Relaxed structures from a DFT study of Rh(CO)4 adsorbed on Rh(111) precovered with 4.0 CO per nm²

They can include metastable forms and reference structures, such as a clean host or a free molecule. Learned potentials proposed many of the starting structures, and made any amorphous part.

A slab (C8O8Rh65), relaxed in rev-vdW-DF2 with the first 32 atoms held:
81
Lattice="10.7803 0 0 -5.3901 9.336 0 0 0 25" pbc="T T F"
Rh 0 1.556 6
Rh 2.695 1.556 6
Rh 5.39 1.556 6
Rh 8.085 1.556 6
Rh -1.347 3.89 6
Rh 1.347 3.89 6
Rh 4.043 3.89 6
Rh 6.738 3.89 6
Rh -2.695 6.224 6
Rh 0 6.224 6
Rh 2.695 6.224 6
Rh 5.39 6.224 6
Rh -4.043 8.558 6
Rh -1.348 8.558 6
Rh 1.348 8.558 6
Rh 4.043 8.558 6
Rh 1.347 0.778 8.2
Rh 4.043 0.778 8.2
Rh 6.738 0.778 8.2
Rh 9.433 0.778 8.2
Rh 0 3.112 8.2
Rh 2.695 3.112 8.2
Rh 5.39 3.112 8.2
Rh 8.085 3.112 8.2
Rh -1.347 5.446 8.2
Rh 1.347 5.446 8.2
Rh 4.043 5.446 8.2
Rh 6.738 5.446 8.2
Rh -2.695 7.78 8.2
Rh 0 7.78 8.2
Rh 2.695 7.78 8.2
Rh 5.39 7.78 8.2
Rh 10.777 0.001 10.344
Rh 5.385 0.014 10.37
Rh 8.082 0.003 10.366
Rh -1.352 2.345 10.375
Rh 1.342 2.336 10.357
Rh 4.027 2.338 10.367
Rh 6.72 2.332 10.37
Rh -0.021 4.663 10.368
Rh 2.691 4.672 10.368
Rh 5.39 4.671 10.369
Rh 8.08 4.661 10.368
Rh -4.042 7.005 10.367
Rh -1.345 7.006 10.377
Rh 1.333 7.008 10.363
Rh 4.032 7.007 10.367
Rh -2.695 9.331 10.364
Rh 6.742 3.87 12.518
Rh -1.354 8.592 12.527
Rh -0.01 1.554 12.575
Rh 2.683 1.554 12.613
Rh 8.073 1.595 12.587
Rh 1.328 3.928 12.557
Rh 4.054 3.926 12.588
Rh -2.716 6.236 12.586
Rh 2.682 6.224 12.599
Rh -0.014 6.275 12.644
Rh -4.07 8.566 12.583
Rh 1.325 8.563 12.579
Rh 4.034 8.6 12.592
Rh 5.349 1.587 12.681
Rh -1.4 3.913 12.702
Rh 5.369 6.237 12.666
C 1.343 2.369 13.89
C 8.095 0.009 13.953
C 4.01 5.456 14.037
C -4.027 7.017 14.007
C 5.14 1.705 14.517
C -0.261 6.551 14.621
C -1.67 3.982 14.662
Rh 0.237 4.666 14.925
O 8.052 0.022 15.139
O 1.215 2.524 15.095
O 3.899 5.396 15.214
O -3.932 7.082 15.185
O -0.584 7.497 15.254
O 8.266 3.758 15.45
O 5.028 1.776 15.659
C 0.226 4.857 16.829
O 0.204 5.007 17.962

A slab (C8O8Rh65), relaxed in rev-vdW-DF2 with the first 32 atoms held:
81
Lattice="10.7803 0 0 -5.3901 9.336 0 0 0 25" pbc="T T F"
Rh 0 1.556 6
Rh 2.695 1.556 6
Rh 5.39 1.556 6
Rh 8.085 1.556 6
Rh -1.347 3.89 6
Rh 1.347 3.89 6
Rh 4.043 3.89 6
Rh 6.738 3.89 6
Rh -2.695 6.224 6
Rh 0 6.224 6
Rh 2.695 6.224 6
Rh 5.39 6.224 6
Rh -4.043 8.558 6
Rh -1.348 8.558 6
Rh 1.348 8.558 6
Rh 4.043 8.558 6
Rh 1.347 0.778 8.2
Rh 4.043 0.778 8.2
Rh 6.738 0.778 8.2
Rh 9.433 0.778 8.2
Rh 0 3.112 8.2
Rh 2.695 3.112 8.2
Rh 5.39 3.112 8.2
Rh 8.085 3.112 8.2
Rh -1.347 5.446 8.2
Rh 1.347 5.446 8.2
Rh 4.043 5.446 8.2
Rh 6.738 5.446 8.2
Rh -2.695 7.78 8.2
Rh 0 7.78 8.2
Rh 2.695 7.78 8.2
Rh 5.39 7.78 8.2
Rh -0.001 0 10.344
Rh 2.696 0.004 10.381
Rh 5.382 0.005 10.355
Rh 8.083 0.002 10.366
Rh -1.345 2.342 10.379
Rh 1.339 2.337 10.359
Rh 4.03 2.333 10.367
Rh 6.728 2.336 10.351
Rh -0.018 4.657 10.369
Rh 2.689 4.671 10.372
Rh 5.389 4.671 10.37
Rh 8.083 4.662 10.367
Rh -4.042 7.008 10.367
Rh -1.348 7.005 10.377
Rh 1.333 7.005 10.361
Rh 4.032 7.007 10.369
Rh 6.736 3.858 12.518
Rh -1.344 8.57 12.535
Rh 0.002 1.552 12.579
Rh 5.352 1.591 12.602
Rh 8.056 1.595 12.583
Rh 1.325 3.924 12.57
Rh 4.061 3.936 12.594
Rh -2.719 6.233 12.583
Rh 2.68 6.225 12.598
Rh -0.012 6.27 12.636
Rh -4.08 8.559 12.585
Rh 1.325 8.565 12.581
Rh 4.028 8.606 12.593
Rh 2.691 1.559 12.718
Rh -1.404 3.908 12.7
Rh 5.368 6.236 12.668
C 1.286 2.381 13.943
C 8.069 0.024 13.957
C 4.014 5.449 14.041
C -4.029 7.01 14.01
C 4.115 1.492 14.175
C -0.29 6.562 14.61
C -1.699 3.997 14.655
Rh 0.207 4.686 14.934
O 8.043 0.032 15.142
O 1.109 2.563 15.137
O 3.897 5.405 15.218
O -3.932 7.074 15.187
O -0.632 7.522 15.212
O 4.179 1.474 15.344
O 8.234 3.781 15.441
C 0.183 4.911 16.836
O 0.155 5.084 17.966

A slab (C8O8Rh65), relaxed in rev-vdW-DF2 with the first 32 atoms held:
81
Lattice="10.7803 0 0 -5.3901 9.336 0 0 0 25" pbc="T T F"
Rh 0 1.556 6
Rh 2.695 1.556 6
Rh 5.39 1.556 6
Rh 8.085 1.556 6
Rh -1.347 3.89 6
Rh 1.347 3.89 6
Rh 4.043 3.89 6
Rh 6.738 3.89 6
Rh -2.695 6.224 6
Rh 0 6.224 6
Rh 2.695 6.224 6
Rh 5.39 6.224 6
Rh -4.043 8.558 6
Rh -1.348 8.558 6
Rh 1.348 8.558 6
Rh 4.043 8.558 6
Rh 1.347 0.778 8.2
Rh 4.043 0.778 8.2
Rh 6.738 0.778 8.2
Rh 9.433 0.778 8.2
Rh 0 3.112 8.2
Rh 2.695 3.112 8.2
Rh 5.39 3.112 8.2
Rh 8.085 3.112 8.2
Rh -1.347 5.446 8.2
Rh 1.347 5.446 8.2
Rh 4.043 5.446 8.2
Rh 6.738 5.446 8.2
Rh -2.695 7.78 8.2
Rh 0 7.78 8.2
Rh 2.695 7.78 8.2
Rh 5.39 7.78 8.2
Rh -0.002 0.003 10.344
Rh 1.335 2.338 10.348
Rh 6.732 2.339 10.344
Rh 2.697 0.001 10.372
Rh 5.38 0.01 10.365
Rh 8.078 0.005 10.368
Rh -1.345 2.345 10.372
Rh 4.034 2.349 10.386
Rh -0.016 4.66 10.376
Rh 2.69 4.663 10.377
Rh 5.392 4.667 10.368
Rh 8.083 4.666 10.371
Rh -4.042 7.006 10.37
Rh -1.342 7 10.374
Rh 1.339 6.994 10.373
Rh 4.027 7.006 10.353
Rh 6.724 3.859 12.514
Rh 2.681 6.226 12.525
Rh -0.011 1.553 12.569
Rh 2.68 1.558 12.65
Rh 5.37 1.583 12.588
Rh 8.065 1.588 12.581
Rh 1.339 3.921 12.566
Rh -2.704 6.239 12.586
Rh 5.356 6.242 12.588
Rh -4.086 8.561 12.588
Rh -1.343 8.592 12.599
Rh 1.336 8.554 12.592
Rh 4.034 8.575 12.591
Rh -1.407 3.904 12.69
Rh 4.057 3.953 12.704
Rh -0.015 6.272 12.671
C 1.311 2.341 13.918
C 8.08 0.012 13.954
C 4.059 0.855 14.038
C 6.725 7.004 13.956
C 4.19 4.183 14.531
C -1.716 3.963 14.644
C -0.244 6.486 14.665
Rh 0.207 4.586 14.931
O 8.066 0.032 15.14
O 1.149 2.485 15.121
O 6.729 6.999 15.143
O 4.123 0.861 15.215
O -0.525 7.409 15.343
O 8.2 3.765 15.416
O 4.258 4.31 15.674
C 0.172 4.772 16.836
O 0.136 4.916 17.97

A slab (C8O8Rh65), relaxed in rev-vdW-DF2 with the first 32 atoms held:
81
Lattice="10.7803 0 0 -5.3901 9.336 0 0 0 25" pbc="T T F"
Rh 0 1.556 6
Rh 2.695 1.556 6
Rh 5.39 1.556 6
Rh 8.085 1.556 6
Rh -1.347 3.89 6
Rh 1.347 3.89 6
Rh 4.043 3.89 6
Rh 6.738 3.89 6
Rh -2.695 6.224 6
Rh 0 6.224 6
Rh 2.695 6.224 6
Rh 5.39 6.224 6
Rh -4.043 8.558 6
Rh -1.348 8.558 6
Rh 1.348 8.558 6
Rh 4.043 8.558 6
Rh 1.347 0.778 8.2
Rh 4.043 0.778 8.2
Rh 6.738 0.778 8.2
Rh 9.433 0.778 8.2
Rh 0 3.112 8.2
Rh 2.695 3.112 8.2
Rh 5.39 3.112 8.2
Rh 8.085 3.112 8.2
Rh -1.347 5.446 8.2
Rh 1.347 5.446 8.2
Rh 4.043 5.446 8.2
Rh 6.738 5.446 8.2
Rh -2.695 7.78 8.2
Rh 0 7.78 8.2
Rh 2.695 7.78 8.2
Rh 5.39 7.78 8.2
Rh 0.001 0.007 10.368
Rh 2.687 0 10.372
Rh 5.388 0.011 10.354
Rh 8.08 0.009 10.371
Rh -1.343 2.347 10.365
Rh 1.334 2.328 10.353
Rh 4.038 2.328 10.368
Rh 6.727 2.336 10.36
Rh -2.694 4.673 10.371
Rh -0.02 4.662 10.375
Rh 2.69 4.676 10.354
Rh 5.383 4.672 10.371
Rh -4.036 6.998 10.37
Rh -1.348 6.999 10.373
Rh 1.343 7 10.365
Rh 4.031 7.007 10.371
Rh 5.373 1.568 12.507
Rh -2.682 6.223 12.51
Rh 2.65 6.213 12.518
Rh -0.036 1.593 12.569
Rh 8.073 1.591 12.587
Rh 1.361 3.929 12.553
Rh 4.029 3.904 12.58
Rh 6.728 3.894 12.6
Rh -1.355 8.576 12.591
Rh 1.328 8.574 12.584
Rh 2.695 1.566 12.682
Rh -1.406 3.914 12.717
Rh 5.375 6.247 12.666
Rh -0.01 6.285 12.666
Rh -4.063 8.532 12.662
Rh 4.036 8.568 12.675
C 1.304 2.415 13.902
C 8.065 0.037 14.004
C 5.354 4.657 14.004
C -2.663 9.236 14.048
C 5.35 7.794 14.125
C -1.623 3.968 14.681
C -0.046 6.567 14.666
Rh 0.304 4.647 14.929
O 1.134 2.525 15.109
O 7.951 0.113 15.178
O 5.328 4.545 15.181
O -2.605 9.235 15.226
O -0.167 7.534 15.33
O 5.356 7.791 15.302
O 8.365 3.713 15.509
C 0.28 4.852 16.832
O 0.254 5.008 17.965
